Relaxed point defects in Sb8Se9S3 (P-1)

Each is one defect in a periodic cell, named by the atoms that it adds and removes. Nearby atoms may have rearranged, and its site needn't be the most stable one. Unless it was free, the lattice is the bulk crystal's, which may come from another functional.

One interstitial Se atom (S12Sb32Se37, charge -2), relaxed in r2SCAN+rVV10:
81
Lattice="3.9864 -0.0752 11.9269 7.8904 11.5431 -0.0121 -7.9058 11.5371 0.0012" pbc="T T T"
Sb -4.967 9.349 0.227
Sb -1.077 21.092 0.201
Sb -0.867 9.609 0.255
Sb 2.936 9.591 0.334
S 2.996 4.754 0.403
Se -0.942 4.301 0.634
Se -0.991 15.91 0.638
S 2.959 15.991 0.57
S -6.953 10.816 1.188
S 1.008 10.856 1.402
Se -2.849 10.937 1.456
Se 4.921 10.951 1.536
Sb -2.957 6.136 1.647
Se -5.01 13.561 1.588
Sb -3.041 17.744 1.585
Sb 1.033 6.237 1.657
Sb 0.928 17.79 1.716
Se -1.002 8.026 2.423
Se -0.988 19.628 2.441
Se 2.951 8.072 2.509
Se 2.975 19.625 2.489
Se 0.989 13.682 3.503
Se 4.929 13.715 3.513
Se 0.746 2.12 3.687
Se -2.792 13.746 3.667
Sb -4.947 12.069 4.115
Sb 2.942 11.948 4.243
Sb -0.999 11.806 4.316
Sb 6.791 11.785 4.407
Se 2.955 16.625 4.399
Se -1 16.668 4.411
Se 2.931 4.981 4.512
Se -0.995 5.097 4.451
Se 0.979 21.504 5.345
Se 1.008 9.936 5.367
S -2.96 10.155 5.405
S 4.901 9.976 5.532
Sb 0.963 15.372 5.639
Sb 4.919 15.306 5.655
Sb 0.935 3.737 5.802
Sb -2.945 15.371 5.819
Sb 6.93 7.888 6.239
Sb 3.002 19.311 6.218
Sb -1.013 7.668 6.257
Sb 2.98 7.762 6.295
Se 2.961 1.522 6.619
S -0.924 12.791 6.582
S 6.798 12.812 6.628
Se 2.946 12.941 6.647
Se 1.037 17.954 7.363
Se 0.954 6.374 7.485
Se 4.95 6.389 7.461
Se 4.906 17.887 7.49
Sb -2.914 11.161 7.636
Sb 0.947 11.035 7.729
Sb 4.906 11.076 7.784
Sb 8.933 11.081 7.763
Se -1.051 9.228 8.437
Se 2.996 20.82 8.401
Se 2.933 9.204 8.502
Se 6.95 9.226 8.522
Se 1.059 3.436 9.423
Se 0.997 15.045 9.437
Se 4.982 14.994 9.422
Se 5.136 3.508 9.497
Sb 7.056 5.501 10.038
Sb 3.138 5.148 10.128
Sb 2.947 16.69 10.104
Se -0.847 12.062 10.244
S 10.541 11.894 10.303
S 3.238 11.957 10.344
Sb 7.064 16.865 10.254
Se 6.926 12.081 10.372
Se 4.964 7.271 11.221
S 1.063 18.761 11.305
Se 5.014 18.844 11.286
S 0.989 7.121 11.356
Sb 4.889 13.329 11.511
Sb 8.971 13.293 11.542
Sb -2.866 13.026 11.689
Sb 1.003 13.122 11.83

One interstitial Se atom (S12Sb32Se37, charge -1, atomic moments summing to 0.7 μB), relaxed in r2SCAN+rVV10:
81
Lattice="3.9864 -0.0752 11.9269 7.8904 11.5431 -0.0121 -7.9058 11.5371 0.0012" pbc="T T T"
Sb -1.033 21.116 0.215
Sb -4.964 9.504 0.277
Sb -0.93 9.644 0.262
Sb 2.923 9.574 0.333
S 2.968 4.89 0.501
S 2.947 16.008 0.586
Se -0.916 4.31 0.686
Se -1.053 15.922 0.686
S -6.872 10.888 1.253
S 0.96 10.879 1.377
Se -4.981 13.965 1.374
Se -2.975 11.015 1.465
Se 4.944 10.956 1.509
Sb -3.01 6.128 1.658
Sb 0.983 17.791 1.718
Sb -2.969 17.881 1.701
Sb 0.94 6.353 1.77
Se -1.081 8.093 2.454
Se 2.975 19.618 2.489
Se -0.932 19.676 2.472
Se 2.934 8.155 2.568
Se 0.991 13.636 3.472
Se 4.943 13.682 3.484
Se 0.825 2.04 3.614
Se -2.832 13.662 3.616
Sb 2.97 11.893 4.233
Sb -0.988 11.775 4.286
Sb -4.924 11.883 4.257
Se 2.954 4.97 4.445
Se -0.994 5.055 4.424
Sb 6.831 11.766 4.373
Se -0.993 16.636 4.386
Se 2.959 16.577 4.415
Se 1.005 21.492 5.343
Se 1.021 9.895 5.355
S -2.977 10.125 5.396
S 4.904 9.96 5.509
Sb 4.927 15.214 5.648
Sb 0.964 15.283 5.601
Sb 0.952 3.692 5.7
Sb -2.935 15.319 5.718
Sb -0.998 7.597 6.247
Sb 2.993 19.234 6.241
Sb 2.991 7.762 6.298
Sb 6.916 7.787 6.267
Se 2.968 1.446 6.625
S -0.929 12.744 6.556
S 6.825 12.802 6.592
Se 2.952 12.929 6.62
Se 1.019 17.89 7.395
Se 0.978 6.327 7.459
Se 4.968 6.342 7.462
Se 4.918 17.839 7.49
Sb 0.948 10.995 7.712
Sb -2.89 11.098 7.653
Sb 4.934 11.058 7.747
Sb 8.943 11.029 7.782
Se -1.028 9.181 8.42
Se 3 20.774 8.417
Se 2.953 9.189 8.504
Se 6.938 9.197 8.516
Se 1.065 3.463 9.436
Se 5.124 3.535 9.514
Se 4.952 15.033 9.465
Se 0.96 15.063 9.467
Sb 7.004 5.484 10.062
Sb 3.053 5.196 10.204
Se -0.868 12.032 10.24
Sb 2.966 16.753 10.179
S 10.547 11.908 10.277
S 3.237 11.97 10.322
Sb 7.039 16.908 10.263
Se 6.917 12.1 10.358
S 1.029 7.065 11.346
Se 4.935 7.334 11.299
Se 4.992 18.803 11.279
S 1.057 18.861 11.401
Sb 4.891 13.324 11.529
Sb 8.972 13.286 11.535
Sb 5.013 1.618 11.585
Sb 1.062 13.236 11.654

One interstitial Sb atom (S12Sb33Se36, charge +5), relaxed in r2SCAN+rVV10:
81
Lattice="3.9864 -0.0752 11.9269 7.8904 11.5431 -0.0121 -7.9058 11.5371 0.0012" pbc="T T T"
Sb -4.966 9.595 0.339
Sb -0.995 21.146 0.311
Sb 2.871 9.563 0.366
Sb -0.968 9.654 0.366
S 3.002 4.478 0.592
Se -0.979 15.754 0.601
S 2.888 16.076 0.597
Se -1.009 4.315 0.668
S -6.947 10.889 1.365
S 0.979 10.877 1.421
Se -2.991 10.959 1.577
Se 4.904 11.055 1.573
Sb -3.128 17.617 1.595
Sb -2.958 6.274 1.703
Sb 1.138 17.722 1.675
Sb 0.962 6.289 1.782
Se 2.962 8.024 2.539
Se -1.001 8.067 2.523
Se 2.947 19.584 2.535
Se -1.041 19.713 2.605
Se 1.611 2.478 3.304
Sb 6.938 13.949 3.388
Se 0.781 13.677 3.544
Se -2.923 13.682 3.568
Se 4.04 14.775 3.553
Sb 6.737 10.546 3.78
Sb -4.823 11.856 4.246
Sb -1.043 11.763 4.305
Sb 2.809 12.139 4.259
Se -0.836 4.895 4.378
Se -1.033 16.579 4.446
Se 3.195 5.238 4.492
Se 2.754 16.565 4.523
S 4.925 9.838 5.346
Se 1.178 10.168 5.337
Se 0.987 21.36 5.339
S -2.946 10.066 5.531
Sb 1.241 3.94 5.727
S 6.783 13.196 5.771
Sb -2.915 15.244 5.759
Sb 0.825 15.227 5.79
Sb 5.002 14.987 6.112
Sb 3.052 7.586 6.24
Sb 6.953 7.47 6.257
Sb -0.969 7.879 6.32
Sb 3.075 19.367 6.339
Se 2.943 1.354 6.642
S -1.028 12.793 6.583
Se 3.062 13.13 6.668
Se 1.006 6.337 7.42
Se 1.119 17.789 7.399
Se 5.049 18.039 7.531
Se 4.93 6.298 7.588
Sb 5.085 10.836 7.641
Sb 8.821 10.916 7.733
Sb -2.911 11.29 7.703
Sb 1.056 11.107 7.799
Se 6.921 9.053 8.488
Se -0.837 9.321 8.482
Se 3.082 9.316 8.481
Se 2.873 20.842 8.518
Se 0.995 3.533 9.426
Se 5.04 15.05 9.414
Se 5.01 3.488 9.514
Se 0.995 14.993 9.458
Sb 3.028 5.26 10.199
Sb 7.016 5.374 10.239
Sb 2.968 16.782 10.178
Se 6.967 12.04 10.344
Sb 7.013 17.003 10.251
Se -0.965 12.062 10.429
S 2.992 12.188 10.542
S 10.839 12.18 10.486
Se 4.989 7.265 11.327
S 1.041 18.638 11.341
Se 4.907 18.839 11.3
S 1.016 7.139 11.368
Sb 4.943 13.425 11.54
Sb 8.911 13.451 11.525
Sb 4.916 1.824 11.592
Sb 1.082 13.46 11.65

One interstitial Sb atom (S12Sb33Se36, charge +3), loosely relaxed in r2SCAN+rVV10:
81
Lattice="3.9864 -0.0752 11.9269 7.8904 11.5431 -0.0121 -7.9058 11.5371 0.0012" pbc="T T T"
Sb -0.844 9.414 0.3
Sb -5.058 9.598 0.293
Sb 2.98 9.615 0.259
Sb -1.001 21.146 0.286
Se -1.097 15.738 0.527
S 2.947 15.92 0.537
Se -0.95 4.249 0.605
S 2.861 4.566 0.56
S 1.004 10.801 1.299
S 0.925 22.363 1.357
Se 4.941 10.958 1.511
Sb -3.075 6.067 1.644
Se -3.274 10.942 1.705
Sb -4.565 13.336 1.723
Sb -3.027 17.755 1.672
Sb 0.961 17.753 1.733
Sb 0.96 6.301 1.781
Se -1.02 19.563 2.434
Se -1.095 8.048 2.508
Se 2.969 8.068 2.478
Se 2.892 19.502 2.453
Se 1.057 2.083 3.448
Se 0.938 13.618 3.422
Se 4.992 13.701 3.453
Se -2.85 13.748 3.614
Sb 3.012 11.928 4.187
Sb -0.9 11.69 4.285
Sb 6.837 11.76 4.292
Se -0.963 5.082 4.396
Se 2.971 5.137 4.38
Se 2.944 16.566 4.447
Se -1.005 16.684 4.398
Sb -4.852 11.65 4.596
Se 1.028 9.948 5.335
S 4.949 10.149 5.407
Se 0.99 21.497 5.425
S -2.96 10.03 5.524
Sb 1.016 3.758 5.57
Sb 0.952 15.203 5.563
Sb 4.94 15.226 5.631
Sb -2.975 15.604 5.783
Sb -0.982 7.623 6.286
Sb 6.952 7.738 6.274
Sb 2.961 7.805 6.322
Sb 3.004 19.246 6.361
S -0.991 12.752 6.496
S 6.947 12.834 6.507
Se 2.946 13.018 6.552
Se 2.981 1.421 6.804
Se 1.037 6.322 7.445
Se 4.948 6.357 7.483
Se 4.952 17.831 7.518
Se 0.97 17.899 7.479
Sb 0.918 11.068 7.715
Sb 4.994 11.171 7.666
Sb -2.889 11.073 7.786
Sb 8.869 11.091 7.81
Se -0.949 9.183 8.463
Se 6.849 9.248 8.46
Se 2.987 9.313 8.483
Se 2.97 20.806 8.521
Se 0.953 15.11 9.224
Se 5.012 3.539 9.346
Se 1.021 3.442 9.403
Se 4.99 15.009 9.422
Sb 3.075 16.889 10.149
Sb 2.919 5.262 10.165
Sb 7.046 5.423 10.205
Sb 6.994 16.852 10.207
Se -0.928 12.043 10.324
Se 6.95 12.1 10.365
S 3.024 12.163 10.472
S 10.841 12.171 10.469
S 1.02 7.012 11.339
Se 4.865 7.352 11.321
Sb 1.169 13.554 11.251
S 1.022 18.611 11.309
Se 4.939 18.688 11.259
Sb 4.872 1.953 11.396
Sb 4.95 13.459 11.569
Sb 8.936 13.459 11.596

One interstitial Sb atom (S12Sb33Se36, charge +4, atomic moments summing to 0.7 μB), relaxed in r2SCAN+rVV10:
81
Lattice="3.9864 -0.0752 11.9269 7.8904 11.5431 -0.0121 -7.9058 11.5371 0.0012" pbc="T T T"
Sb -4.961 9.608 0.336
Sb -0.985 21.152 0.321
Sb -0.952 9.646 0.38
Sb 2.889 9.589 0.376
S 2.995 4.487 0.626
S 2.898 16.09 0.602
Se -0.999 4.347 0.654
Se -0.973 15.745 0.656
S -6.938 10.889 1.386
S 0.988 10.87 1.447
Se -2.981 10.958 1.585
Se 4.909 11.044 1.565
Sb -2.964 6.258 1.706
Sb -3.133 17.628 1.65
Sb 1.146 17.736 1.722
Sb 0.964 6.297 1.789
Se -1.005 8.064 2.539
Se 2.961 19.603 2.528
Se 2.964 8.03 2.555
Se -1.035 19.705 2.602
Sb 6.913 13.863 3.212
Se 1.676 2.524 3.277
Se 4.175 14.472 3.337
Se -2.878 13.689 3.586
Se 0.81 13.718 3.55
Sb 6.796 10.545 3.848
Se -0.891 4.833 4.243
Sb -4.792 11.904 4.237
Sb 2.831 12.143 4.18
Sb -1.002 11.762 4.341
Se 3.164 5.206 4.546
Se -1.028 16.608 4.475
Se 2.773 16.762 4.579
Se 1.01 21.311 5.344
S 4.945 9.81 5.354
Se 1.126 10.109 5.372
S -2.945 10.08 5.522
S 6.791 13.164 5.598
Sb 1.167 3.79 5.657
Sb 4.928 15.089 5.82
Sb -2.898 15.237 5.785
Sb 0.902 15.341 5.778
Sb 6.92 7.504 6.323
Sb 3.001 7.559 6.258
Sb -0.993 7.911 6.307
Sb 3 19.176 6.356
Se 2.932 1.389 6.631
S -1.005 12.798 6.606
Se 3.074 13.084 6.599
Se 0.952 6.329 7.394
Se 5.043 17.968 7.517
Se 4.904 6.292 7.611
Sb 5.05 10.894 7.609
Se 1.031 17.825 7.583
Sb 8.824 10.885 7.736
Sb -2.911 11.255 7.709
Sb 1.035 11.153 7.771
Se 6.89 9.089 8.52
Se -0.879 9.329 8.491
Se 3.082 9.354 8.472
Se 2.881 20.855 8.524
Se 0.99 3.541 9.425
Se 5.03 15.048 9.446
Se 5.015 3.512 9.525
Se 1.004 14.984 9.485
Sb 3.015 5.294 10.184
Sb 2.984 16.761 10.227
Sb 6.99 16.998 10.248
Sb 7.039 5.388 10.276
Se -0.968 12.082 10.44
Se 6.968 12.053 10.364
S 10.856 12.197 10.499
S 3.003 12.207 10.585
Se 4.988 7.262 11.331
Se 4.915 18.831 11.329
S 1.017 7.142 11.376
S 1.04 18.637 11.39
Sb 8.913 13.455 11.523
Sb 4.922 1.855 11.594
Sb 4.946 13.467 11.58
Sb 1.084 13.467 11.682

One interstitial Sb atom (S12Sb33Se36, charge +2, atomic moments summing to 0.6 μB), loosely relaxed in r2SCAN+rVV10:
81
Lattice="3.9864 -0.0752 11.9269 7.8904 11.5431 -0.0121 -7.9058 11.5371 0.0012" pbc="T T T"
Sb -5.069 9.414 0.314
Sb -0.835 9.433 0.285
Sb 2.986 9.589 0.279
Sb -1 21.111 0.307
S 2.952 4.434 0.456
Se -1.063 15.754 0.494
S 2.933 15.939 0.547
Se -0.974 4.259 0.604
S 1.019 10.789 1.324
S 0.955 22.314 1.359
Se 4.936 10.946 1.527
Sb -4.285 12.912 1.519
Sb -3.033 17.693 1.641
Sb -3.048 6.034 1.655
Sb 1.005 6.21 1.735
Se -3.048 10.633 1.733
Sb 0.942 17.702 1.73
Se -1.047 19.527 2.437
Se -1.009 7.973 2.463
Se 2.974 8.018 2.462
Se 2.873 19.454 2.491
Se 0.939 13.637 3.411
Se 0.988 2.132 3.54
Se 4.957 13.742 3.46
Se -2.903 13.69 3.67
Sb 3.002 11.928 4.206
Sb -0.977 11.756 4.314
Sb 6.866 11.875 4.282
Se -0.995 5.12 4.43
Se 2.929 5.114 4.437
Se 2.922 16.606 4.437
Se -1.044 16.682 4.385
Sb -4.915 11.857 4.509
Se 1.011 9.958 5.374
S 4.921 10.141 5.436
Se 0.957 21.525 5.414
S -2.971 10.131 5.518
Sb 0.927 15.214 5.546
Sb 0.945 3.726 5.646
Sb 4.914 15.289 5.634
Sb -2.988 15.668 5.839
Sb 6.939 7.844 6.248
Sb -1.004 7.676 6.311
Sb 2.929 7.825 6.313
Sb 3 19.311 6.325
S -0.966 12.801 6.539
S 6.916 12.881 6.525
Se 2.922 13.028 6.564
Se 2.933 1.481 6.811
Se 0.977 17.972 7.413
Se 1 6.392 7.491
Se 4.932 6.38 7.484
Se 4.919 17.869 7.524
Sb 0.922 11.098 7.727
Sb 4.946 11.156 7.681
Sb -2.906 11.116 7.787
Sb 8.864 11.123 7.782
Se -0.992 9.234 8.492
Se 2.979 9.309 8.496
Se 6.835 9.257 8.468
Se 2.97 20.844 8.507
Se 1 15.201 9.04
Se 1.005 3.442 9.428
Se 4.993 3.515 9.368
Se 4.994 15.003 9.421
Sb 3.034 16.881 10.076
Sb 2.927 5.259 10.151
Sb 7.007 5.45 10.174
Sb 6.991 16.845 10.204
Se 6.972 12.082 10.356
Se -0.912 12.07 10.456
S 3.09 12.118 10.497
S 10.844 12.182 10.49
Sb 1.268 13.682 11.163
Se 4.941 7.255 11.286
S 1.02 18.602 11.296
Se 4.94 18.717 11.287
S 1.015 7.026 11.364
Sb 4.88 1.967 11.465
Sb 4.986 13.421 11.569
Sb 8.941 13.412 11.612

S in place of one Sb atom (S13Sb31Se36, charge +1), loosely relaxed in r2SCAN+rVV10:
80
Lattice="3.9864 -0.0752 11.9269 7.8904 11.5431 -0.0121 -7.9058 11.5371 0.0012" pbc="T T T"
Sb -5.001 9.589 0.316
Sb -0.96 9.57 0.341
Sb 2.955 9.614 0.325
Sb -0.967 21.129 0.373
S 2.963 4.391 0.531
S 2.953 15.952 0.548
Se -0.982 4.238 0.611
Se -0.992 15.798 0.609
S -6.92 10.832 1.422
S 0.985 10.83 1.38
Se -2.976 10.926 1.521
Se 4.937 10.962 1.579
Sb -3.028 17.652 1.641
Sb -3.035 6.129 1.65
Sb 0.997 6.231 1.713
Sb 0.967 17.758 1.717
Se -1.01 7.995 2.463
Se 2.96 8.014 2.486
Se -1.039 19.515 2.469
Se 2.951 19.552 2.479
Se 1.026 13.612 3.422
Se -2.953 13.679 3.456
Se 0.841 2.209 3.612
Se 5.122 13.793 3.637
Sb -0.973 11.904 4.159
Sb 3.137 11.744 4.337
Sb -4.926 11.76 4.312
Se 3.021 16.469 4.319
Se 2.935 4.966 4.351
Se -0.983 16.607 4.405
Se -0.979 5.177 4.493
S 6.937 12.569 4.503
Se 1.046 10.007 5.329
Se 0.948 21.484 5.329
S -3.022 10.152 5.409
S 4.939 10.063 5.456
Sb 1.007 15.175 5.547
Sb -2.967 15.224 5.61
Sb 0.991 3.948 5.799
Sb 4.945 15.517 5.836
Sb 6.913 7.575 6.228
Sb 2.911 19.418 6.219
Sb -0.987 7.745 6.259
Sb 3.066 7.851 6.253
S -0.974 12.848 6.461
S 6.931 13.024 6.456
Se 2.937 1.439 6.609
Se 2.997 12.972 6.627
Se 1.03 6.442 7.445
Se 1.042 17.882 7.39
Se 4.92 6.309 7.463
Se 4.928 17.945 7.473
Sb -2.927 11.21 7.649
Sb 8.854 10.937 7.721
Sb 4.932 10.981 7.723
Sb 0.936 11.153 7.682
Se -1.012 9.288 8.426
Se 6.897 9.138 8.45
Se 2.956 9.287 8.488
Se 2.973 20.831 8.461
Se 1.018 3.435 9.415
Se 4.999 3.451 9.419
Se 1.027 14.973 9.386
Se 5 15.01 9.439
Sb 3.002 5.234 10.169
Sb 7.013 5.34 10.226
Sb 2.976 16.785 10.158
Sb 7.004 16.879 10.233
Se -0.947 12.063 10.368
Se 6.95 12.066 10.355
S 3.005 12.166 10.503
S 10.883 12.171 10.509
S 1.03 7.053 11.339
Se 4.98 7.193 11.263
S 1.014 18.577 11.327
Se 4.954 18.747 11.273
Sb 4.935 1.901 11.554
Sb 1.054 13.426 11.567
Sb 4.938 13.417 11.556
Sb 8.948 13.41 11.587

Se in place of one Sb atom (S12Sb31Se37, charge +1), loosely relaxed in r2SCAN+rVV10:
80
Lattice="3.9864 -0.0752 11.9269 7.8904 11.5431 -0.0121 -7.9058 11.5371 0.0012" pbc="T T T"
Sb -4.969 9.571 0.336
Sb 2.926 9.6 0.347
Sb -0.95 9.57 0.377
Sb -0.955 21.114 0.36
S 2.968 4.425 0.585
Se -0.983 15.81 0.644
S 2.952 15.977 0.595
Se -0.975 4.269 0.664
S -6.906 10.835 1.403
S 0.988 10.827 1.435
Se -2.97 10.944 1.544
Se 4.93 10.958 1.552
Sb -3.037 6.127 1.685
Sb -3.015 17.664 1.679
Sb 1 6.216 1.754
Sb 0.99 17.792 1.772
Se -1.005 8.004 2.5
Se 2.97 8.02 2.518
Se -1.027 19.559 2.496
Se 2.955 19.587 2.525
Se 0.964 13.764 3.434
Se 0.976 2.147 3.454
Se -2.97 13.76 3.464
Se 4.951 13.761 3.474
Sb -4.914 11.881 4.232
Sb -1.048 11.937 4.187
Sb 2.974 11.996 4.158
Sb 6.854 11.82 4.257
Se -1.023 5.059 4.447
Se -1.017 16.685 4.42
Se 2.977 5.039 4.476
Se 2.969 16.66 4.472
Se 0.994 9.902 5.186
S -2.96 10.19 5.365
S 4.932 10.192 5.376
Se 0.983 21.538 5.387
Sb 0.968 3.638 5.627
Sb 0.958 15.358 5.604
Sb -2.91 15.232 5.674
Sb 4.865 15.213 5.683
Sb -1.002 7.491 6.104
Sb 2.993 7.514 6.147
Sb 6.9 7.78 6.316
Sb 2.991 19.361 6.364
S -0.967 12.874 6.461
S 6.869 12.887 6.496
Se 2.978 1.481 6.589
Se 2.888 12.993 6.561
Se 0.992 6.324 7.418
Se 1.012 10.598 7.439
Se 0.987 17.951 7.464
Se 4.901 6.422 7.582
Sb -2.803 11.278 7.567
Sb 4.943 11.287 7.578
Se 4.984 17.991 7.59
Sb 8.896 11.049 7.784
Se -0.888 9.233 8.288
Se 2.861 9.285 8.328
Se 6.863 9.311 8.469
Se 3.001 20.892 8.509
Se 1.027 3.448 9.445
Se 1.025 14.998 9.412
Se 5.008 3.479 9.464
Se 5.011 15.025 9.474
Sb 3.007 5.232 10.21
Sb 2.977 16.79 10.198
Sb 7.041 5.352 10.271
Se -0.927 12.05 10.34
Sb 7.02 16.889 10.276
Se 6.958 12.073 10.41
S 3.001 12.171 10.512
S 10.895 12.187 10.528
Se 4.982 7.214 11.315
Se 4.958 18.763 11.314
S 1.029 7.086 11.387
S 1.026 18.6 11.365
Sb 4.98 1.863 11.566
Sb 1.059 13.41 11.576
Sb 4.919 13.431 11.582
Sb 8.965 13.426 11.615

Sb in place of one S atom (S11Sb33Se36, charge -1), loosely relaxed in r2SCAN+rVV10:
80
Lattice="3.9864 -0.0752 11.9269 7.8904 11.5431 -0.0121 -7.9058 11.5371 0.0012" pbc="T T T"
Sb -5.006 9.561 0.323
Sb -1.094 9.559 0.294
Sb 3.049 9.602 0.263
Sb -0.945 21.1 0.35
S 2.943 4.398 0.539
S 2.938 15.818 0.5
Se -0.974 4.249 0.6
Se -0.988 15.683 0.595
S -6.917 10.796 1.424
Se 5.003 10.924 1.547
Sb -3.048 6.046 1.624
Se -3.057 10.909 1.552
Sb 0.968 11.01 1.608
Sb -3.043 17.6 1.644
Sb 0.989 6.245 1.703
Sb 0.985 17.683 1.698
Se -1.078 7.947 2.412
Se 3 7.99 2.446
Se -1.005 19.47 2.439
Se 2.925 19.496 2.463
Se 0.988 2.171 3.437
Se -2.938 13.765 3.475
Se 0.974 13.767 3.545
Se 4.966 13.786 3.473
Sb -4.899 11.945 4.223
Sb 2.969 11.972 4.249
Sb -0.985 11.893 4.31
Sb 6.866 11.894 4.259
Se 2.965 5.112 4.45
Se -0.966 5.152 4.411
Se -0.981 16.675 4.441
Se 2.948 16.656 4.494
Se 0.988 21.549 5.334
Se 1.022 10.087 5.358
S -2.956 10.167 5.437
S 4.936 10.181 5.425
Sb 0.978 3.743 5.586
Sb -2.961 15.31 5.642
Sb 0.973 15.325 5.704
Sb 4.959 15.326 5.658
Sb -0.978 7.742 6.273
Sb 6.913 7.741 6.271
Sb 2.992 7.769 6.337
Sb 2.992 19.337 6.301
S 6.918 12.899 6.504
Se 2.966 1.492 6.584
S -0.989 12.914 6.568
Se 2.973 13.075 6.63
Se 1 6.408 7.487
Se 4.943 6.377 7.519
Se 4.959 17.941 7.487
Se 1.001 17.983 7.492
Sb 8.865 11.097 7.705
Sb -2.918 11.176 7.689
Sb 0.965 11.153 7.747
Sb 4.985 11.189 7.672
Se -0.986 9.293 8.445
Se 6.894 9.287 8.443
Se 2.98 9.355 8.471
Se 2.975 20.876 8.474
Se 4.995 14.955 9.301
Se 1.049 3.402 9.376
Se 5.003 3.477 9.418
Se 0.987 14.946 9.398
Sb 3.052 16.653 10.118
Sb 2.976 5.274 10.165
Sb 7.04 5.367 10.242
Sb 6.938 16.744 10.169
Se -0.974 12.039 10.388
Se 6.992 12.059 10.358
S 2.961 12.172 10.505
S 10.909 12.164 10.502
Se 4.962 18.643 11.25
S 0.988 6.951 11.316
Se 4.96 7.216 11.252
S 1.062 18.496 11.33
Sb 4.939 1.915 11.53
Sb 1.048 13.426 11.583
Sb 8.963 13.442 11.56
Sb 4.943 13.31 11.672

Sb in place of one Se atom (S12Sb33Se35, charge -1), loosely relaxed in r2SCAN+rVV10:
80
Lattice="3.9864 -0.0752 11.9269 7.8904 11.5431 -0.0121 -7.9058 11.5371 0.0012" pbc="T T T"
Sb -4.972 9.522 0.319
Sb -0.956 21.066 0.339
Sb -0.966 9.53 0.407
Sb 2.924 9.534 0.385
Se -0.999 15.822 0.543
S 2.965 15.965 0.5
S 2.953 4.425 0.596
Se -0.981 4.268 0.659
S -6.911 10.8 1.38
S 0.981 10.779 1.461
Se 4.95 10.911 1.549
Se -3.006 10.92 1.558
Sb -3.05 6.144 1.663
Sb -3.036 17.679 1.676
Sb 0.981 17.72 1.657
Sb 0.977 6.239 1.811
Se -1 19.519 2.469
Se 2.92 19.549 2.495
Se -1.023 7.997 2.565
Se 2.963 8.01 2.594
Se 0.998 2.15 3.445
Se 0.975 13.695 3.43
Se 4.965 13.734 3.421
Se -2.927 13.732 3.471
Sb -0.996 11.844 4.243
Sb 6.883 11.848 4.222
Sb -4.894 11.91 4.203
Sb 2.999 11.915 4.166
Se -0.961 5.107 4.417
Se 2.938 16.635 4.424
Se -0.996 16.656 4.39
Se 2.982 5.07 4.463
Se 1.024 10.002 5.348
Se 0.987 21.542 5.339
S -2.949 10.136 5.42
S 4.939 10.171 5.4
Sb 0.985 3.711 5.605
Sb -2.939 15.277 5.643
Sb 0.962 15.269 5.576
Sb 4.929 15.269 5.601
Sb -0.957 7.725 6.261
Sb 3.017 7.75 6.34
Sb 6.906 7.719 6.272
Sb 2.973 19.312 6.296
S -0.97 12.856 6.491
S 6.905 12.887 6.463
Se 2.968 13.023 6.531
Se 2.979 1.468 6.571
Se 1.02 6.395 7.475
Se 4.964 6.351 7.535
Se 0.989 17.948 7.461
Se 4.946 17.926 7.467
Sb 4.981 11.189 7.645
Sb 0.969 11.09 7.716
Sb 8.865 11.089 7.709
Sb -2.909 11.163 7.658
Se -0.985 9.27 8.443
Se 6.895 9.281 8.439
Se 2.993 9.334 8.481
Se 2.975 20.869 8.46
Sb 5.031 14.872 9.164
Se 1.067 3.429 9.425
Se 0.965 14.969 9.41
Se 4.999 3.507 9.473
Sb 3 16.714 10.036
Sb 6.961 16.782 10.119
Sb 2.974 5.281 10.23
Sb 7.029 5.377 10.299
Se 6.987 12.006 10.439
Se -0.957 12.078 10.38
S 10.899 12.19 10.518
S 2.965 12.136 10.577
Se 4.968 18.754 11.24
S 1.107 7.164 11.432
Se 4.96 7.219 11.355
S 0.927 18.697 11.427
Sb 4.938 1.912 11.575
Sb 1.045 13.407 11.609
Sb 4.931 13.431 11.595
Sb 8.952 13.408 11.605
